Relaxed crystal structures

Mn6O6TeF6 (R-3), relaxed in r2SCAN:
{"group": "R-3", "cell": {"a": 9.251, "c": 9.049}, "sites": [["Mn", "18f", 0.0538, 0.2663, 0.6656], ["Te", "3a", 0, 0, 0], ["F", "18f", 0.0353, 0.211, 0.3934], ["O", "18f", 0.026, 0.1903, 0.8874]]}

V6WO12 (R-3), relaxed in r2SCAN:
{"group": "R-3", "cell": {"a": 8.944, "c": 8.294}, "sites": [["V", "18f", 0.0302, 0.2468, 0.6373], ["W", "3a", 0, 0, 0], ["O", "18f", 0.0249, 0.2122, 0.3911], ["O", "18f", 0.0163, 0.189, 0.8751]]}

Ni6TeO6F6 (R-3), relaxed in r2SCAN:
{"group": "R-3", "cell": {"a": 10.228, "c": 7.547}, "sites": [["Ni", "18f", 0.333, 0.0956, -0.0048], ["Te", "3a", 0, 0, 0], ["O", "18f", 0.1818, 0.1358, 0.1349], ["F", "18f", 0.2813, 0.9047, 0.1342]]}

Cu6WO6F6 (R-3), relaxed in r2SCAN:
{"group": "R-3", "cell": {"a": 9.484, "c": 8.121}, "sites": [["Cu", "18f", 0.0579, 0.29, 0.6713], ["W", "3a", 0, 0, 0], ["F", "18f", -0.0145, 0.2145, 0.3884], ["O", "18f", -0.0121, 0.1628, 0.869]]}

Fe6WO12 (R-3), relaxed in HSE06:
{"group": "R-3", "cell": {"a": 8.959, "c": 8.389}, "sites": [["Fe", "18f", 0.0226, 0.2423, 0.6376], ["W", "3a", 0, 0, 0], ["O", "18f", 0.0129, 0.2105, 0.389], ["O", "18f", 0.0039, 0.1793, 0.8743]]}

Fe6TeO12 (R-3), relaxed in r2SCAN:
{"group": "R-3", "cell": {"a": 8.953, "c": 8.438}, "sites": [["Fe", "18f", 0.0246, 0.242, 0.6386], ["Te", "3a", 0, 0, 0], ["O", "18f", 0.0144, 0.211, 0.3897], ["O", "18f", 0.0068, 0.1835, 0.8757]]}

Fe6UO12 (R-3), relaxed in r2SCAN:
{"group": "R-3", "cell": {"a": 9.112, "c": 8.495}, "sites": [["Fe", "18f", 0.0179, 0.2379, 0.634], ["U", "3a", 0, 0, 0], ["O", "18f", 0.0113, 0.2038, 0.3854], ["O", "18f", 0.0015, 0.1936, 0.8711]]}

Fe6IrO12 (R-3), relaxed in r2SCAN:
{"group": "R-3", "cell": {"a": 8.916, "c": 8.359}, "sites": [["Fe", "18f", 0.026, 0.2431, 0.6422], ["Ir", "3a", 0, 0, 0], ["O", "18f", 0.0146, 0.2091, 0.3884], ["O", "18f", 0.0043, 0.1852, 0.877]]}

Fe6SeO12 (R-3), relaxed in r2SCAN:
{"group": "R-3", "cell": {"a": 8.812, "c": 8.385}, "sites": [["Fe", "18f", 0.0318, 0.2473, 0.6418], ["Se", "3a", 0, 0, 0], ["O", "18f", 0.0178, 0.2163, 0.3928], ["O", "18f", 0.0157, 0.1787, 0.8813]]}
